Relaxed point defects in Mg3Al4O9 (P-1)

Each is one defect in a periodic cell, named by the atoms that it adds and removes. Nearby atoms may have rearranged, and its site needn't be the most stable one. Unless it was free, the lattice is the bulk crystal's, which may come from another functional.

One interstitial Cu atom (Al32CuMg24O72, charge +1), relaxed in r2SCAN:
129
Lattice="5.7513 -8.1361 0.0061 5.7656 8.1462 -0.0035 1.4412 -2.0416 12.789" pbc="T T T"
O 2.705 -1.931 0.002
Mg 7.188 2.994 0.021
O 5.921 6.217 0
O 7.257 -0.268 1.103
O 4.304 0.094 1.237
O 10.073 0.099 1.248
O 1.434 -0.113 1.269
Al 7.206 -2.087 1.351
Al 1.427 -2.017 1.414
Al 4.278 2.021 1.37
Al 10.045 2.007 1.408
O 4.306 -4.172 1.556
O 7.194 -3.986 1.55
O 4.312 3.956 1.552
O 7.187 4.189 1.58
Cu 6.635 0.888 2.29
O 5.592 -5.959 2.801
Al 5.757 -4.062 2.797
Al 8.616 -4.065 2.787
Al 2.902 -4.043 2.759
O 5.917 -2.168 2.793
O 8.476 -2.17 2.808
O 3.03 2.157 2.803
Al 5.714 4.128 2.787
O 5.907 5.976 2.845
O 2.709 -2.169 2.859
Mg 4.33 -1.034 2.853
Mg 10.044 -1.008 2.857
Mg 1.419 1.039 2.858
O 8.79 2.217 2.89
O 5.588 2.253 2.926
O 7.177 -3.918 4.147
Al 4.382 -6.138 4.234
O 4.343 -4.184 4.176
Al 7.199 -1.947 4.204
Mg 7.264 1.988 4.237
O 4.302 3.955 4.164
O 7.185 4.131 4.185
Al 1.425 -1.978 4.255
Al 4.232 1.999 4.254
O 1.354 -0.162 4.371
O 7.119 -0.089 4.403
O 4.392 0.171 4.376
O 10.162 0.178 4.38
Al 5.754 -8.117 5.621
Mg 8.612 -4.053 5.601
Mg 2.908 -4.016 5.638
Al 5.74 -0.041 5.63
O 5.758 2.012 5.635
O 8.681 2.051 5.633
O 5.667 -6.142 5.663
Mg 5.744 -4.063 5.716
O 2.684 -2.019 5.728
O 5.886 -1.986 5.702
O 8.442 -2.014 5.71
Mg 2.877 0.008 5.692
Mg 8.671 -0.024 5.72
O 2.994 2.037 5.652
O 5.902 6.137 5.711
Mg 5.706 4.106 5.762
O 4.5 -0.001 7.038
O 10.252 0.003 7.042
O 7.044 -8.164 7.053
Mg 7.202 -6.083 7.052
O 4.207 -4.065 7.124
O 9.955 -4.061 7.103
O 7.252 -4.013 7.094
Mg 4.301 -2.037 7.112
Mg 10.06 -2.033 7.103
O 7.056 -0.024 7.064
O 7.268 4.128 7.114
Mg 4.312 -6.089 7.173
Al 7.19 -2.058 7.156
Mg 4.323 2.044 7.161
Mg 7.203 2.058 7.156
Al 7.196 6.095 7.169
O 2.789 -2.196 8.41
O 8.547 -2.196 8.387
O 5.835 -1.868 8.39
O 11.59 -1.857 8.398
Al 2.88 -4.028 8.541
Al 8.633 -4.034 8.508
Al 5.763 -0.05 8.531
Al 11.517 -0.034 8.531
O 5.757 -6.253 8.602
O 8.616 -5.984 8.581
O 5.764 1.886 8.605
O 8.63 2.164 8.609
O 7.031 -8.01 9.946
O 7.349 -4.237 9.927
O 9.914 -4.224 9.917
Mg 5.762 -3.114 9.865
Mg 11.517 -3.103 9.875
Mg 2.861 -1.002 9.921
Mg 8.627 -0.993 9.887
O 4.47 0.112 9.921
O 7.041 0.133 9.943
O 10.229 0.124 9.93
Al 7.187 -6.121 9.952
O 4.15 -4.22 9.961
Al 4.316 2.017 9.967
Al 7.201 2.02 9.994
Al 10.074 2.024 9.991
O 7.356 3.909 9.964
O 5.745 -6.231 11.198
O 8.63 -6.036 11.178
O 5.75 1.904 11.194
O 8.639 2.115 11.224
Al 8.635 -4.094 11.319
Al 5.745 -0.034 11.335
O 8.636 -2.178 11.436
Al 11.515 -0.022 11.351
Al 8.634 4.065 11.366
O 2.87 -2.162 11.506
O 5.741 -1.956 11.47
O 11.523 -1.947 11.476
O 7.347 -4.011 12.724
O 9.927 -4.025 12.709
Al 7.188 -2.096 12.689
Al 10.101 -2.084 12.715
O 7.015 -8.272 12.776
Mg 8.61 -7.168 12.759
Mg 5.741 -5.083 12.757
Al 4.305 -2.058 12.762
O 4.462 -0.136 12.754
O 7.013 -0.141 12.756
O 10.234 -0.142 12.768
Mg 5.778 3.052 12.753
Al 7.199 6.097 12.771

One interstitial Cu atom (Al32CuMg24O72, charge +3, atomic moments summing to 1.9 μB), loosely relaxed in r2SCAN:
129
Lattice="5.7513 -8.1361 0.0061 5.7656 8.1462 -0.0035 1.4412 -2.0416 12.789" pbc="T T T"
O 2.709 -1.911 0.006
O 8.794 1.936 0
O 5.92 6.235 -0.002
O 1.44 -0.105 1.268
O 7.084 -0.137 1.295
O 10.061 0.13 1.263
O 4.413 0.157 1.287
Al 4.296 2.055 1.347
Al 1.439 -1.999 1.406
Al 7.203 -2.032 1.352
Al 10.062 2.024 1.403
O 4.331 -4.153 1.562
O 7.175 -3.931 1.557
O 4.326 3.957 1.551
O 7.167 4.179 1.556
Cu 5.746 0.007 2.716
Al 8.631 4.081 2.688
O 5.605 -5.955 2.826
Al 5.773 -4.11 2.771
Al 8.625 -4.058 2.764
O 8.472 -2.157 2.814
Mg 10.051 -0.998 2.838
O 5.596 2.048 2.847
O 3.027 2.18 2.793
Al 5.726 4.127 2.766
O 5.889 5.975 2.828
O 2.676 -2.218 2.885
O 5.893 -2.03 2.853
Mg 1.447 1.023 2.853
O 8.827 2.236 2.878
Mg 7.263 1.933 4.046
O 7.163 -3.892 4.133
Mg 4.233 -1.92 4.051
O 4.332 3.918 4.133
Al 4.378 -6.163 4.228
O 4.356 -4.051 4.162
Al 7.259 -1.979 4.227
Al 4.219 1.996 4.227
O 7.139 4.079 4.151
Al 7.124 6.172 4.217
O 7.057 -0.09 4.298
O 4.441 0.095 4.306
O 1.348 -0.162 4.375
O 10.156 0.161 4.379
Al 5.753 -8.109 5.624
Mg 8.618 -4.066 5.598
O 2.778 -2.022 5.616
O 5.804 -1.965 5.617
O 3.004 2.021 5.63
O 5.75 1.968 5.587
O 8.67 2.039 5.577
Mg 8.629 4.076 5.624
O 5.655 -6.131 5.657
Mg 5.746 -4.09 5.749
O 8.411 -1.995 5.701
Mg 2.838 0.035 5.718
Al 5.756 0.017 5.679
Mg 8.69 -0.007 5.725
Mg 5.709 4.086 5.74
O 5.931 6.124 5.709
O 7.052 -8.17 7.047
O 4.486 0.001 7.018
O 7.06 -0.031 7.019
O 10.257 0.005 7.036
Mg 7.195 -6.074 7.085
O 4.194 -4.065 7.099
O 9.954 -4.055 7.087
O 7.252 -3.988 7.084
Mg 10.076 -2.032 7.12
Mg 7.205 2.071 7.137
O 7.263 4.144 7.086
Mg 4.309 -6.09 7.183
Al 7.205 -2.054 7.183
Mg 4.302 -2.045 7.155
Mg 4.317 2.057 7.168
Al 7.178 6.091 7.178
O 2.78 -2.184 8.385
O 8.558 -2.178 8.396
O 5.841 -1.854 8.381
O 11.59 -1.845 8.408
Al 2.876 -4.024 8.542
Al 8.646 -4.016 8.532
O 5.764 -6.238 8.602
O 8.622 -5.955 8.589
Al 5.757 -0.033 8.553
Al 11.521 -0.022 8.55
O 5.763 1.889 8.586
O 8.623 2.178 8.591
O 4.15 -4.197 9.947
O 7.359 -4.198 9.944
O 9.921 -4.191 9.943
Mg 5.76 -3.092 9.889
Mg 11.526 -3.071 9.905
Mg 2.854 -0.99 9.917
Mg 8.641 -0.972 9.911
O 4.467 0.126 9.925
O 7.04 0.143 9.937
O 10.236 0.15 9.94
O 7.037 -7.981 9.955
Al 4.318 -6.098 10.003
Al 7.191 -6.091 9.976
Al 4.314 2.041 9.979
Al 7.202 2.039 9.987
O 7.355 3.926 9.951
O 5.753 -6.196 11.212
O 8.642 -5.994 11.203
O 5.745 1.928 11.196
O 8.639 2.141 11.207
Al 8.639 -4.054 11.342
Al 5.748 -0.01 11.341
Al 5.757 -8.138 11.366
Al 8.633 4.083 11.362
O 2.869 -2.146 11.5
O 8.651 -2.119 11.516
O 5.737 -1.941 11.505
O 11.518 -1.912 11.497
O 7.368 -3.961 12.749
Al 7.192 -2.032 12.699
O 7.019 -0.1 12.744
O 7.024 -8.254 12.792
Mg 8.614 -7.154 12.76
Mg 5.759 -5.033 12.78
O 9.92 -3.919 12.788
Al 4.288 -2.055 12.766
Al 10.1 -2.005 12.763
Al 12.951 -2.024 12.772
O 4.466 -0.14 12.776
Mg 8.628 0.975 12.775
Mg 5.769 3.094 12.751

One interstitial Cu atom (Al32CuMg24O72, charge -1), loosely relaxed in r2SCAN:
129
Lattice="5.7513 -8.1361 0.0061 5.7656 8.1462 -0.0035 1.4412 -2.0416 12.789" pbc="T T T"
Mg 7.199 -5.113 0.025
Mg 4.338 -2.987 0.008
Mg 4.307 5.08 0.032
O 4.402 -0.065 1.032
O 1.416 -0.163 1.181
O 7.214 -0.078 1.224
O 10.073 0.101 1.249
Al 7.128 -1.963 1.399
Al 4.374 1.872 1.39
Al 10.059 2.04 1.4
Al 7.175 6.1 1.385
O 7.065 -3.846 1.506
O 4.261 -4.153 1.559
O 4.235 3.864 1.583
O 7.169 4.184 1.552
Al 8.514 -4.071 2.719
Mg 1.46 0.958 2.727
O 3.38 1.267 2.736
O 5.516 -5.984 2.793
Al 5.671 -3.97 2.826
O 8.409 -2.151 2.849
O 2.684 -2.132 2.809
O 5.806 -2.017 2.753
Mg 4.194 -0.805 2.834
O 5.672 2.168 2.779
O 8.759 2.173 2.797
Al 5.732 4.035 2.821
Al 8.604 4.09 2.786
O 5.871 5.948 2.795
Mg 10.042 -1.045 2.868
Mg 7.201 1.028 2.861
O 4.24 -4.197 4.153
Al 1.413 -2.001 4.229
Al 7.069 -1.877 4.245
Al 4.315 1.911 4.207
Al 10.036 2.012 4.222
O 4.469 3.881 4.207
O 7.206 4.236 4.159
Cu 7.45 -5.529 4.26
O 6.796 -3.615 4.317
O 1.33 -0.192 4.355
O 7.132 -0.1 4.416
O 10.15 0.174 4.374
O 4.472 0.086 4.538
Al 5.757 -8.119 5.605
O 5.725 -6.119 5.646
Mg 8.695 -3.963 5.574
Mg 8.629 4.087 5.608
O 2.684 -2.02 5.748
Mg 2.891 -0.004 5.698
Mg 8.658 0.034 5.703
Al 5.786 0.057 5.717
O 5.729 1.984 5.726
O 8.773 2.055 5.673
Mg 5.769 4.031 5.732
O 5.897 6.135 5.726
Mg 5.67 -3.974 5.823
O 8.456 -1.972 5.753
O 5.872 -1.878 5.841
O 3.013 2.003 5.758
O 10.281 0.023 7.048
O 7.054 -8.154 7.057
Mg 7.237 -6.064 7.098
O 4.197 -4.037 7.142
O 7.281 -3.988 7.129
O 9.976 -4.037 7.132
Mg 4.299 -1.979 7.139
Mg 10.077 -2.015 7.099
O 7.1 0.015 7.119
Mg 7.243 2.066 7.075
O 7.277 4.131 7.125
Mg 4.336 -6.081 7.168
Al 7.208 -2.014 7.184
O 4.509 0.032 7.161
Mg 4.352 2.064 7.197
Al 7.197 6.093 7.157
O 2.783 -2.184 8.421
O 8.575 -2.171 8.419
O 5.86 -1.844 8.436
O 11.604 -1.841 8.411
Al 5.776 -8.165 8.525
Al 2.882 -4.019 8.528
Al 8.656 -4.008 8.519
O 5.782 -6.229 8.613
O 8.641 -5.96 8.63
Al 5.776 -0.024 8.563
O 5.792 1.921 8.648
O 8.65 2.178 8.606
O 4.163 -4.211 9.945
Mg 5.781 -3.12 9.853
Mg 11.538 -3.083 9.886
Mg 2.889 -0.976 9.913
Mg 8.646 -0.96 9.902
O 10.257 0.149 9.93
O 7.368 3.92 9.95
O 7.052 -7.984 9.952
Al 4.329 -6.1 9.991
Al 7.22 -6.096 9.984
O 7.381 -4.217 9.951
O 9.939 -4.201 9.955
O 4.484 0.148 9.956
O 7.06 0.161 9.961
Al 4.341 2.039 9.995
Al 7.207 2.039 9.977
O 5.769 -6.2 11.213
O 8.662 -6.014 11.219
O 5.767 1.927 11.228
O 8.652 2.122 11.199
Al 8.672 -4.07 11.35
Al 8.633 4.064 11.346
Al 5.769 -8.148 11.357
O 5.762 -1.922 11.385
Al 5.761 -0.021 11.351
O 2.872 -2.17 11.462
O 8.681 -2.138 11.461
O 11.528 -1.924 11.481
O 4.132 -4.002 12.736
O 7.39 -3.955 12.688
Al 4.34 -2.088 12.705
Al 7.226 -2.067 12.664
O 7.052 -0.143 12.736
O 7.34 4.152 12.746
Al 7.198 6.084 12.744
O 7.035 -8.266 12.771
O 9.931 -3.95 12.78
Al 10.091 -2.041 12.766
O 4.484 -0.167 12.762
O 10.25 -0.114 12.753
Mg 8.641 0.98 12.785

One interstitial Cu atom (Al32CuMg24O72, atomic moments summing to 0.7 μB), loosely relaxed in r2SCAN:
129
Lattice="5.7513 -8.1361 0.0061 5.7656 8.1462 -0.0035 1.4412 -2.0416 12.789" pbc="T T T"
Mg 4.324 5.128 -0.003
O 10.077 0.143 1.224
O 1.441 -0.092 1.26
O 7.193 -0.084 1.262
O 4.317 0.108 1.26
Al 4.315 -6.098 1.398
Al 1.452 -2.014 1.394
Al 7.174 -2.007 1.392
Al 4.321 2.022 1.412
O 4.309 -4.162 1.557
O 7.186 -3.963 1.555
O 4.318 3.968 1.565
O 7.212 4.177 1.553
O 5.598 -5.941 2.799
Al 2.876 -4.066 2.778
Al 5.749 -4.063 2.795
Al 8.616 -4.069 2.771
O 2.734 -2.164 2.828
O 5.893 -2.175 2.815
O 8.437 -2.14 2.769
Mg 10.087 -0.974 2.772
O 3.032 2.155 2.812
O 5.608 2.168 2.803
O 8.796 2.185 2.806
Al 5.777 4.067 2.79
O 5.952 5.983 2.763
Mg 4.324 -1.034 2.857
Mg 1.421 1.046 2.878
Mg 7.198 1.049 2.883
O 4.325 -4.193 4.166
O 7.177 -3.921 4.162
Al 1.463 -1.998 4.238
Al 7.159 -1.991 4.234
Al 10.073 2.038 4.242
O 4.338 3.841 4.165
O 7.198 4.218 4.158
O 10.184 0.239 4.331
Al 4.315 1.954 4.251
O 1.371 -0.179 4.378
O 7.107 -0.174 4.379
O 4.404 0.14 4.381
Cu 10.047 -2.284 4.732
Al 5.764 -8.09 5.614
Mg 8.582 -4.144 5.644
Al 5.763 0.009 5.632
Mg 8.646 4.069 5.613
O 5.699 -6.143 5.677
Mg 5.725 -4.078 5.739
O 2.725 -2.032 5.738
O 5.866 -2.008 5.733
Mg 2.895 -0.006 5.699
Mg 8.658 0.011 5.67
O 2.989 2.005 5.675
O 5.7 1.964 5.685
O 8.754 2.038 5.664
O 8.348 -2.028 5.797
Mg 5.784 3.997 5.779
O 6.008 6.12 5.787
O 7.066 -8.158 7.075
Mg 7.209 -6.103 7.08
O 4.211 -4.072 7.128
O 9.953 -4.072 7.146
O 7.243 -4.034 7.145
Mg 4.309 -2.046 7.103
O 4.502 -0.014 7.067
O 7.057 -0.032 7.076
O 10.274 -0.009 7.051
Mg 7.239 2.025 7.07
O 7.291 4.106 7.135
Mg 4.325 -6.099 7.174
Al 1.472 -2.06 7.196
Al 7.158 -2.059 7.208
Mg 10.076 -2.039 7.223
Mg 4.322 2.025 7.183
O 2.815 -2.202 8.426
O 8.532 -2.199 8.445
O 5.82 -1.859 8.432
O 11.628 -1.852 8.442
Al 5.778 -8.172 8.54
Al 2.896 -4.041 8.53
Al 8.626 -4.037 8.543
Al 5.759 -0.035 8.544
O 5.769 -6.247 8.622
O 8.623 -5.975 8.628
O 5.775 1.897 8.621
O 8.642 2.159 8.615
Mg 5.766 -3.093 9.909
Mg 11.535 -3.096 9.913
Mg 2.878 -0.987 9.917
Mg 8.627 -0.975 9.929
O 10.242 0.132 9.934
O 7.048 -7.991 9.961
Al 7.198 -6.105 9.985
O 4.165 -4.212 9.959
O 7.352 -4.22 9.975
O 9.917 -4.198 9.96
O 4.476 0.136 9.95
O 7.044 0.148 9.961
Al 4.327 2.038 9.997
Al 7.205 2.037 9.976
Al 10.083 2.035 9.989
O 7.37 3.921 9.959
O 5.751 -6.212 11.212
O 8.641 -6.001 11.221
O 5.762 1.937 11.215
O 8.648 2.131 11.211
Al 2.88 -4.066 11.358
Al 8.636 -4.055 11.364
Al 5.761 -0.01 11.363
Al 11.523 -0.008 11.352
O 2.884 -2.142 11.499
O 8.635 -2.134 11.504
O 5.759 -1.929 11.5
O 11.52 -1.921 11.487
O 7.032 -8.249 12.765
Mg 8.635 -7.157 12.783
Mg 5.757 -5.058 12.776
O 4.16 -3.952 12.775
O 7.353 -3.948 12.775
O 9.914 -3.943 12.771
Al 1.447 -2.03 12.76
Al 4.321 -2.032 12.777
Al 7.197 -2.028 12.778
Al 10.073 -2.022 12.764
O 4.487 -0.117 12.775
O 7.034 -0.116 12.774
O 10.243 -0.105 12.759
Mg 8.637 0.984 12.78
O 7.369 4.194 12.764

One interstitial Cu atom (Al32CuMg24O72, charge +2, atomic moments summing to 1 μB), relaxed in r2SCAN:
129
Lattice="5.7513 -8.1361 0.0061 5.7656 8.1462 -0.0035 1.4412 -2.0416 12.789" pbc="T T T"
O 2.714 -1.905 0.005
Al 2.879 0.002 0.004
Al 8.626 0.022 0.002
O 5.921 6.238 -0.003
O 1.439 -0.101 1.271
O 7.106 -0.149 1.281
O 10.063 0.126 1.267
O 4.397 0.172 1.274
Al 1.443 -1.997 1.408
Al 7.184 -2.04 1.366
Al 10.057 2.023 1.406
Al 4.317 2.065 1.362
O 4.306 3.986 1.544
O 4.323 -4.174 1.558
O 7.194 -3.958 1.55
O 7.177 4.2 1.553
Cu 5.751 0.01 2.699
Al 8.631 4.081 2.696
O 5.602 -5.952 2.826
Al 5.785 -4.095 2.77
Al 8.625 -4.058 2.773
O 8.464 -2.159 2.819
Mg 10.045 -1.007 2.84
O 3.034 2.182 2.798
Al 5.715 4.113 2.766
O 5.892 5.973 2.828
O 2.683 -2.211 2.883
O 5.893 -2.195 2.863
Mg 1.453 1.032 2.856
O 5.598 2.215 2.857
O 8.818 2.23 2.875
Mg 4.258 -1.901 4.008
Mg 7.239 1.916 4.01
Al 4.369 -6.156 4.226
O 4.34 -4.082 4.174
O 7.189 -3.929 4.161
Al 7.242 -2 4.217
Al 4.238 2.015 4.216
O 4.307 3.956 4.161
O 7.155 4.112 4.163
Al 7.132 6.165 4.215
O 7.06 -0.109 4.306
O 4.441 0.112 4.31
O 1.347 -0.163 4.372
O 10.156 0.162 4.376
Al 5.751 -8.111 5.619
Mg 8.619 -4.067 5.603
O 2.781 -2.017 5.62
O 5.801 -1.977 5.623
O 3.01 2.024 5.636
O 5.754 1.978 5.59
O 8.663 2.035 5.576
Mg 8.629 4.077 5.621
O 5.653 -6.138 5.66
Mg 5.749 -4.097 5.739
O 8.405 -2.002 5.71
Mg 2.851 0.041 5.697
Al 5.756 0.017 5.663
Mg 8.674 -0.014 5.703
Mg 5.707 4.094 5.731
O 5.932 6.131 5.713
O 7.054 -8.17 7.045
O 4.493 0.003 7.019
O 7.055 -0.031 7.022
O 10.253 0.002 7.034
Mg 7.199 -6.079 7.079
O 4.193 -4.068 7.101
O 9.957 -4.053 7.096
O 7.25 -3.993 7.093
Mg 4.303 -2.044 7.143
Mg 10.071 -2.031 7.118
Mg 7.205 2.071 7.125
O 7.264 4.149 7.088
Al 7.203 -2.055 7.18
Mg 4.319 2.057 7.165
Mg 10.07 2.051 7.174
Al 7.182 6.098 7.174
O 2.785 -2.179 8.385
O 8.555 -2.18 8.4
O 5.839 -1.855 8.381
O 11.591 -1.846 8.407
Al 2.878 -4.021 8.539
Al 8.643 -4.019 8.532
Al 5.759 -0.032 8.547
Al 11.518 -0.024 8.548
O 5.762 -6.243 8.602
O 8.62 -5.959 8.588
O 5.766 1.894 8.582
O 8.622 2.18 8.591
O 4.152 -4.196 9.946
O 7.356 -4.205 9.943
O 9.92 -4.193 9.94
Mg 5.764 -3.087 9.894
Mg 11.523 -3.07 9.91
Mg 2.858 -0.99 9.923
Mg 8.635 -0.976 9.917
O 4.469 0.13 9.92
O 7.041 0.148 9.933
O 10.233 0.147 9.939
O 7.033 -7.987 9.955
Al 4.317 -6.098 10.003
Al 7.19 -6.095 9.978
Al 4.314 2.041 9.978
Al 7.202 2.043 9.986
O 7.359 3.932 9.951
O 5.749 -6.201 11.213
O 8.639 -6.002 11.198
O 5.748 1.935 11.189
O 8.642 2.144 11.207
Al 8.636 -4.055 11.348
Al 5.751 -0.008 11.345
Al 2.874 -4.053 11.37
Al 11.515 -0.004 11.367
O 2.878 -2.14 11.508
O 8.64 -2.129 11.505
O 5.749 -1.932 11.494
O 11.508 -1.919 11.505
O 7.359 -3.972 12.746
Al 7.193 -2.031 12.722
O 7.028 -0.088 12.741
O 7.022 -8.256 12.79
Mg 8.621 -7.159 12.761
Mg 5.754 -5.04 12.79
O 9.911 -3.938 12.78
Al 12.951 -2.024 12.776
O 4.475 -0.122 12.768
O 10.231 -0.112 12.788
Mg 8.633 0.983 12.785
Mg 5.763 3.098 12.751
